Relaxed structures: amorphous Hf33La26Al24Y17 oxide

A learned potential made each cell by melting and quenching, and DFT then relaxed it at 0 K.

A cell of the glass, with its volume free (Al9Hf12La10O63Y7), relaxed in r2SCAN+rVV10:
101
Lattice="11.125 0 0 0 11.125 0 0 0 11.125" pbc="T T T"
O 2.192 9.13 0.145
Al 9.579 0.755 0.237
O 1.167 6.593 0.218
O 6.735 8.467 0.346
O 3.727 6.432 0.739
O 3.052 0.62 0.766
O 5.653 2.733 0.84
La 11.026 8.455 0.815
O 3.149 3.736 1.021
O 6.585 5.747 0.986
O 8.03 0.937 1.092
O 10.775 10.945 1.123
O 0.49 4.297 1.341
Al 2.906 10.137 1.393
La 1.396 2.104 1.549
O 9.045 7.051 1.593
Hf 2.177 5.42 1.922
Y 5.407 7.366 1.933
O 4.367 9.465 2.134
La 8.33 4.694 2.26
Hf 4.678 3.114 2.567
La 6.533 10.952 2.737
O 1.759 10.229 2.798
O 10.193 8.942 2.924
O 4.054 4.974 3.04
O 7.192 8.757 2.973
O 11.04 1.603 3.229
O 2.072 7.092 3.204
Al 8.762 7.893 3.152
Hf 11.014 10.766 3.176
O 2.953 2.258 3.404
O 6.455 3.857 3.44
O 1.317 4.646 3.767
O 7.839 6.401 3.843
O 5.353 1.637 4.06
O 5.132 7.347 4.129
O 8.211 0.395 4.222
O 9.255 3.87 4.218
La 3.367 8.971 4.333
Al 1.444 6.163 4.609
Y 7.596 2.496 4.818
Y 0.168 3.041 4.86
Hf 6.78 8.206 4.98
O 8.828 8.367 4.993
O 5.729 9.859 5.041
O 11.054 6.844 5.139
La 5.179 5.231 5.16
O 10.682 10.555 5.213
Hf 3.52 1.725 5.278
O 3.269 10.889 5.638
Al 9.11 0.163 5.726
La 9.061 5.673 5.836
O 1.538 1.593 5.936
O 2.526 6.27 6.022
Hf 10.593 8.605 5.996
O 1.555 8.879 6.145
O 9.502 1.819 6.15
O 3.595 3.591 6.206
O 7.239 3.929 6.34
O 6.662 6.904 6.524
O 0.233 4.276 6.692
O 8.152 10.428 6.93
O 4.193 8.083 7.018
Hf 1.447 10.951 7.024
O 4.802 1.565 7.121
Al 2.472 7.706 7.089
La 5.231 10.422 7.25
O 9.648 7.682 7.484
O 5.292 4.938 7.569
O 10.787 9.971 7.692
Al 4.586 3.229 7.766
Y 2.084 4.712 7.775
O 9.091 5.027 8.073
O 2.982 10.384 8.174
La 10.383 2.516 8.276
Hf 7.285 4.238 8.327
Hf 5.432 6.949 8.256
O 1.556 7.171 8.519
O 1.095 1.065 8.59
Hf 8.961 9.52 8.56
O 6.9 8.751 8.71
O 3.237 3.269 8.948
Y 10.542 6.329 9.038
O 8.213 2.636 9.087
O 5.725 3.114 9.236
O 3.752 5.972 9.18
O 0.456 4.378 9.469
O 6.775 5.933 9.494
La 3.172 0.99 9.637
O 4.58 8.287 9.771
O 5.599 10.982 9.896
O 9.021 11.033 9.88
O 9.456 8.03 10.104
Al 5.963 9.282 10.14
Hf 2.775 7.397 10.332
Y 6.863 1.581 10.436
Y 4.672 4.507 10.711
O 9.328 5.217 10.869
O 10.375 2.339 11.028
Al 10.717 4.105 10.995
Hf 7.927 6.855 10.991

A cell of the glass, with its volume free (Al9Hf13La9O62Y6), relaxed in r2SCAN+rVV10:
99
Lattice="10.9657 0 0 0 10.9657 0 0 0 10.9657" pbc="T T T"
O 1.885 6.094 0.038
O 10.392 4.919 0.34
O 4.405 5.902 0.277
Al 8.324 7.661 0.605
O 6.597 8.005 0.597
Al 8.625 4.335 0.717
O 5.128 10.422 0.746
O 0.726 2.032 0.979
O 6.83 4.441 0.962
O 2.574 0.213 1.066
O 8.197 1.146 1.393
O 4.297 2.065 1.421
Al 3.031 5.572 1.354
O 10.847 7.621 1.428
Hf 3.465 9.438 1.447
O 8.597 6.141 1.479
O 8.644 9.138 1.463
O 2.426 3.997 1.709
Al 10.356 5.942 1.747
O 10.822 10.78 1.656
Al 10.236 9.209 2.066
Y 6.77 10.045 2.227
Hf 10.051 1.793 2.284
O 9.083 3.598 2.332
La 6.081 6.488 2.275
Hf 2.504 1.979 2.438
La 6.272 2.681 2.565
O 2.122 8.381 2.711
O 3.635 6.102 2.942
O 4.795 8.787 2.918
O 0.202 5.736 3.317
O 0.717 2.677 3.462
Al 0.752 7.521 3.555
O 6.211 0.708 3.653
O 6 4.721 3.686
O 2.36 0.428 3.769
O 10.528 8.829 3.776
O 7.93 7.075 3.852
O 9.585 1.024 4.033
O 3.92 2.728 3.962
O 7.52 9.715 4.238
Al 0.752 4.172 4.338
Hf 4.093 4.701 4.432
Hf 3.422 8.041 4.359
La 8.552 5.043 4.606
Y 4.324 0.503 4.926
Y 0.361 10.728 4.851
O 7.317 2.714 5.067
O 1.584 7.405 5.095
Hf 7.845 0.596 5.18
O 2.195 4.59 5.281
O 4.325 6.633 5.386
Hf 8.379 8.346 5.408
O 10.536 4.239 5.635
O 3.601 9.503 5.598
O 9.311 10.188 5.895
O 9.686 6.885 6.118
O 5.145 4.428 6.195
O 6.988 7.054 6.316
O 6.203 0.162 6.362
Al 6.66 3.527 6.468
O 3.447 1.073 6.765
Y 0.741 5.982 6.771
O 0.741 10.598 6.925
O 7.966 4.598 7.021
Hf 5.294 6.401 7.148
O 8.428 1.346 7.222
La 3.223 3.132 7.441
O 8.26 8.681 7.719
La 2.799 9.996 7.831
O 5.948 2.778 7.873
Hf 8.437 6.632 7.948
La 9.815 3.228 7.969
O 1.133 3.887 8.099
Y 9.756 10.464 8.081
Hf 6.528 0.927 8.159
O 4.512 7.949 8.233
O 4.007 5.348 8.441
O 10.199 5.764 8.472
O 1.698 7.222 8.458
O 6.61 6.237 8.809
O 4.997 10.809 8.967
O 10.57 1.306 9.448
O 7.883 0.065 9.532
La 6.369 8.896 9.48
O 2.399 0.587 9.581
Hf 3.317 6.857 9.62
O 3.633 2.914 9.825
O 0.147 9.505 9.806
O 8.834 7.486 9.937
La 5.695 4.196 9.962
Y 0.107 7.265 10.017
O 6.17 1.809 10.342
O 8.543 3.143 10.285
La 1.338 3.699 10.475
Hf 4.191 1.037 10.61
Hf 0.754 0.244 10.689
Al 7.903 1.489 10.66
O 3.281 8.596 10.671

A cell of the glass, with its volume free (Al9Hf12La10O63Y7), relaxed in r2SCAN+rVV10:
101
Lattice="11.1579 0 0 0 11.1579 0 0 0 11.1579" pbc="T T T"
Hf 10.521 0.057 0.12
O 6.4 10.5 0.051
Al 6.421 1.035 0.596
O 9.321 3.991 0.571
La 7.398 8.447 0.649
Hf 10.151 5.76 1.141
O 2.589 2.253 1.191
O 3.957 9.169 1.208
O 7.503 2.331 1.266
O 6.1 6.355 1.366
La 1.81 8.009 1.405
O 3.523 5.349 1.464
Y 3.178 0.082 1.95
O 5.32 0.829 1.924
O 10.412 0.476 1.996
O 10.656 7.657 1.987
Hf 2.399 3.936 2.242
O 0.555 4.689 2.163
Y 6.978 4.352 2.374
O 8.801 5.875 2.69
La 9.959 2.719 2.764
O 7.842 8.825 2.881
O 1.58 10.125 2.983
La 4.915 7.16 3.337
O 5.315 3.183 3.419
Al 5.292 1.447 3.54
O 0.832 1.935 3.598
O 2.559 7.436 3.562
Hf 9.456 7.779 3.564
Hf 11.14 11.095 3.912
O 3.709 0.742 3.96
O 8.166 3.323 3.975
O 2.842 3.993 4.181
O 6.288 5.452 4.154
O 5.182 9.09 4.433
O 10.274 9.375 4.545
O 9.398 0.922 4.573
O 6.428 0.86 4.808
Y 7.174 9.736 4.8
O 10.48 6.508 4.886
La 1.568 5.983 5.036
La 2.924 9.531 5.072
Y 2.296 1.993 5.216
Hf 5.04 4.191 5.231
O 8.208 7.806 5.333
O 4.1 6.068 5.414
La 8.295 5.389 5.463
O 1.139 0.098 5.618
Hf 8.267 2.068 5.81
O 4.375 2.385 6.04
O 9.61 3.527 6.114
O 1.404 8.015 6.188
Al 5.396 0.967 6.287
O 6.772 3.72 6.295
O 4.221 10.892 6.565
O 1.35 3.251 6.84
La 10.127 8.104 6.752
O 7.042 9.901 7.03
Al 4.379 6.353 7.152
O 6.676 1.391 7.411
O 4.492 4.554 7.363
O 3.981 8.079 7.437
O 9.327 1.289 7.489
O 6.14 6.673 7.554
O 9.375 5.934 7.722
O 2.53 6.054 7.796
Al 2.172 8.013 7.8
La 0.407 0.307 7.871
Hf 2.683 3.976 8.098
O 2.109 9.769 8.143
La 10.254 3.706 8.221
Hf 5.988 8.63 8.16
Al 3.526 10.788 8.158
O 2.72 1.212 8.342
Y 5.969 3.258 8.578
O 10.166 9.75 8.579
O 0.639 7.527 8.722
Y 7.92 0.1 8.794
O 4.904 10.173 9.044
O 7.731 8.35 9.123
Y 7.733 6.102 9.15
O 8.127 3.806 9.296
O 1.182 4.457 9.391
O 3.771 3.232 9.638
Al 1.444 6.195 9.661
O 5.819 5.119 9.927
O 0.725 1.191 10.196
O 6.621 1.805 10.155
Hf 10.429 8.349 10.159
O 9.207 1.311 10.368
Hf 2.65 1.722 10.36
O 2.904 6.85 10.363
O 5.383 8.047 10.354
Al 8.244 2.766 10.799
Al 4.749 9.792 10.825
O 3.588 0.109 10.876
O 9.032 6.849 10.879
Hf 4.693 6.221 11.049
O 0.386 6.606 11.026
O 9.189 9.743 11.043
O 0.598 9.54 11.07

A cell of the glass, with its volume free (Al9Hf13La10O62Y5), relaxed in r2SCAN+rVV10:
99
Lattice="11.0092 0 0 0 11.0092 0 0 0 11.0092" pbc="T T T"
O 6.601 0.502 0.019
La 9.922 1.919 0.185
Hf 7.026 4.781 0.201
Hf 10.52 5.903 0.279
Hf 6.423 9.628 0.629
O 6.609 7.378 0.653
O 2.426 3.872 0.947
Hf 9.705 9.209 0.923
O 3.771 1.333 1.206
O 3.723 6.497 1.181
O 4.523 8.933 1.204
La 2.117 8.36 1.27
O 7.964 3.105 1.37
O 5.298 4.214 1.368
O 10.361 4.189 1.489
Al 3.665 4.849 1.629
O 0.978 6.276 1.701
O 9.493 7.219 1.741
O 0.95 1.286 1.818
La 6 1.861 1.834
O 9.337 0.188 2.19
O 7.544 5.451 2.159
Al 7.618 7.246 2.178
O 7.929 9.049 2.161
Al 2.606 1.013 2.474
O 0.165 9.333 2.496
O 6.084 10.659 2.539
Al 11.002 0.127 2.76
Y 1.145 3.824 2.775
Hf 8.918 4.033 3.048
O 2.814 10.425 3.162
Hf 0.018 7.007 3.368
O 3.568 4.659 3.453
Y 4.652 9.292 3.456
Y 5.866 5.141 3.595
O 6.242 7.326 3.572
Hf 7.93 10.609 3.624
O 2.139 7.773 3.696
O 2.564 2.231 3.763
O 9.454 5.822 3.863
O 10.384 2.991 4.009
O 7.713 1.514 4.059
O 5.462 2.785 4.108
O 0.91 5.353 4.299
O 0.408 0.489 4.403
Al 3.812 3.153 4.5
O 7.594 4.166 4.631
O 6.559 9.619 5.016
O 9.136 10.11 5.118
Al 6.929 2.62 5.154
O 10.888 7.818 5.19
La 1.387 9.533 5.208
La 2.56 6.221 5.514
O 5.119 5.727 5.6
O 4.115 8.645 5.57
Hf 0.025 1.986 5.727
Hf 5.824 7.583 5.779
Al 7.95 9.382 6.123
O 4.009 3.284 6.216
La 9.62 5.983 6.186
O 7.804 7.63 6.316
O 1.553 2.732 6.698
O 7.026 2.518 6.917
O 10.056 3.414 6.905
O 0.121 0.443 7.076
O 2.12 7.917 7.104
O 0.773 5.717 7.265
O 3.042 0.444 7.42
Al 3.21 2.345 7.478
O 5.351 7.425 7.731
O 7.647 9.925 7.737
O 7.839 5.175 7.757
La 5.446 4.495 7.865
Y 3.721 9.033 8.018
Al 1.479 0.353 8.243
O 10.019 7.783 8.194
Hf 8.555 3.325 8.322
Hf 0.795 4.043 8.345
O 2.785 3.886 8.625
Hf 0.94 7.468 8.738
La 9.817 10.208 8.712
La 6.451 0.77 8.775
O 4.55 2.163 8.76
O 1.322 9.695 8.763
La 7.601 7.452 8.918
O 8.742 1.376 9.033
O 1.326 1.706 9.378
O 10.159 3.675 9.558
O 7.001 3.386 9.716
O 0.819 5.662 9.772
O 2.95 7.764 9.756
O 5.474 9.146 9.791
O 5.653 5.713 9.921
Y 3.056 2.456 10.463
O 8.612 5.806 10.524
O 8.237 9.216 10.514
Hf 4.717 7.343 10.688
O 0.031 7.98 10.786
O 10.476 10.725 10.853

A cell of the glass, with its volume free (Al9Hf12La10O63Y7), relaxed in r2SCAN+rVV10:
101
Lattice="11.121 0 0 0 11.121 0 0 0 11.121" pbc="T T T"
Hf 2.937 5.293 0.192
Al 5.392 7.879 0.335
O 9.078 0.019 0.805
O 10.019 2.873 0.822
O 9.472 8.262 0.822
La 6.129 4.952 1.008
O 1.281 6.989 0.952
O 0.559 9.896 0.975
O 1.081 4.376 1.11
O 8.574 5.304 1.143
O 4.177 8.978 1.09
Y -0.001 0.877 1.391
La 3.78 2.34 1.764
O 6.506 2.808 1.804
O 4.753 0.285 1.858
O 6.166 7.326 1.88
O 3.812 5.155 2.007
Hf 0.079 8.319 2.024
Hf 10.198 4.441 2.138
La 7.617 9.98 2.097
O 2.005 0.971 2.383
O 10.422 6.505 2.951
La 3.349 10.03 3.165
O 9.624 9.286 3.33
O 10.511 1.019 3.437
La 2.105 5.615 3.423
O 7.664 0.681 3.548
O 8.988 3.688 3.538
Hf 7.262 2.628 3.603
O 1.301 8.501 3.619
O 0.369 4.028 3.837
Hf 5.734 7.595 3.829
O 3.181 3.177 3.894
O 5.83 9.522 3.972
O 3.737 7.494 4.102
O 6.152 4.584 4.168
O 7.665 7.175 4.242
Al 9.426 7.286 4.25
Y 1.336 1.673 4.378
Al 9.945 10.781 4.395
O 5.778 2.072 4.917
O 3.051 0.386 5.063
Al 0.684 8.864 5.245
Hf 4.555 3.644 5.31
O 0.414 10.594 5.257
O 9.327 5.865 5.401
Hf 10.261 4.009 5.461
O 10.223 8.189 5.53
O 3.074 5.214 5.578
Hf 7.289 5.539 5.645
La 6.644 0.045 5.775
O 8.886 11.034 5.796
O 5.665 6.881 5.883
O 8.288 3.577 5.995
O 0.107 2.391 6.118
Hf 3.617 7.167 6.168
O 1.591 7.866 6.412
Al 3.253 0.875 6.701
O 3.451 2.671 6.805
O 3.841 9.048 6.822
O 5.814 4.354 6.939
O 0.106 5.021 7.004
O 4.768 0.37 7.436
La 10.255 0.699 7.489
Y 2.121 4.516 7.592
La 10.1 7.137 7.56
O 7.842 5.835 7.66
O 2.053 0.373 7.925
O 3.671 6.207 7.936
O 6.459 9.305 7.948
O 7.009 1.852 7.961
Hf 7.774 3.622 7.986
Al 4.823 9.827 8.008
O 10.925 9.779 8.02
Y 1.928 9.212 8.206
Y 5.748 6.061 8.619
La 4.893 2.382 8.989
O 9.398 2.98 8.966
O 1.746 2.891 9.065
Al 7.472 9.503 9.339
O 8.548 10.898 9.288
O 8.745 8.237 9.362
O 3.862 9.602 9.435
Al 1.818 1.202 9.486
O 6.571 4.106 9.627
O 0.642 8.106 9.563
O 1.641 5.423 9.701
O 0.21 0.876 10.116
O 10.246 5.861 10.084
Y 0.007 3.679 10.153
Y 10.311 9.803 10.24
O 5.898 0.912 10.437
Al 0.674 6.678 10.449
O 6.743 6.778 10.508
O 3.158 0.957 10.59
La 8.083 1.671 10.666
O 4.356 6.577 10.745
O 6.408 9.364 10.847
O 4.057 3.75 10.863
Hf 8.677 6.811 10.913
Hf 4.57 10.656 11.087

A cell of the glass, with its volume free (Al9Hf12La9O60Y6), relaxed in r2SCAN+rVV10:
96
Lattice="10.9066 0 0 0 10.9066 0 0 0 10.9066" pbc="T T T"
O 7.049 5.11 0.049
La 6.873 7.442 0.388
Hf 3.454 8.346 0.373
Al 3.255 0.542 0.501
La 5.977 3.114 0.544
Hf 0.181 9.861 0.529
O 4.544 10.192 0.568
O 4.567 6.732 0.844
Al 2.488 4.095 1.072
O 10.542 5.409 1.091
O 1.369 8.084 1.232
Hf 9.995 3.511 1.3
La 8.126 0.019 1.419
O 1.111 3.021 1.415
O 9.511 8.928 1.377
O 4.016 3.495 1.618
O 2.264 5.505 2.109
O 3.221 0.787 2.273
O 5.952 1.221 2.257
O 9.96 1.723 2.337
O 6.537 9.191 2.334
O 0.909 10.43 2.399
Y 9.915 6.97 2.463
O 3.673 8.661 2.501
O 8.392 3.675 2.626
Hf 4.93 10.461 2.645
O 7.762 6.819 2.91
Y 4.25 6.294 2.951
Y 1.223 1.587 3.184
Hf 1.722 8.791 3.191
O 5.564 4.71 3.44
Al 1.522 5.227 3.682
Al 6.988 8.185 3.718
La 4.588 2.681 3.845
O 8.046 0.368 3.864
O 10.9 8.195 3.939
Hf 8.869 2.137 4.014
O 2.139 3.65 4.142
O 10.749 5.359 4.079
Y 7.49 4.978 4.349
O 2.365 6.738 4.349
O 5.488 7.591 4.497
O 5.036 10.462 4.668
O 10.564 1.237 4.789
O 2.491 9.505 4.974
O 7.858 8.718 5.124
O 2.546 1.446 5.202
O 6.726 2.556 5.167
O 9.024 3.637 5.379
O 8.894 6.347 5.809
Hf 4.426 8.794 5.82
La 7.054 0.112 5.918
La 10.124 9.068 5.887
O 4.262 3.587 6.106
Al 2.052 6.814 6.116
Al 2.451 10.896 6.101
Hf 10.298 4.884 6.231
Hf 2.292 3.233 6.285
O 6.471 5.348 6.383
Al 10.675 1.303 6.533
O 1.521 5.182 6.451
O 0.239 2.962 6.785
O 3.601 7.223 6.823
Hf 7.341 7.245 6.779
O 0.92 7.858 6.946
O 0.88 10.842 6.942
Hf 6.074 3.344 7.04
O 5.988 8.907 7.033
O 9.167 0.678 7.174
O 3.535 10.147 7.286
O 6.227 1.348 7.692
O 8.784 8.384 7.678
O 2.581 2.36 8.012
O 10.053 5.322 8.234
O 7.732 3.54 8.251
Y 1.78 9.259 8.466
O 6.927 6.532 8.663
La 4.496 6.223 8.819
O 4.939 3.859 8.855
Y 8.676 1.655 9.145
La 5.623 10.525 9.241
Al 3.415 3.041 9.33
Hf 8.297 5.096 9.363
Al 9.056 8.509 9.395
O 2.483 7.48 9.641
O 10.806 8.839 9.615
O 4.928 8.329 9.804
La 0.546 6.199 9.974
O 7.674 9.393 10.069
O 2.549 4.385 10.207
O 9.063 6.92 10.22
O 3.962 1.715 10.359
O 9.289 3.436 10.384
O 7.075 1.224 10.509
O 2.143 10.29 10.586
O 9.952 0.432 10.718
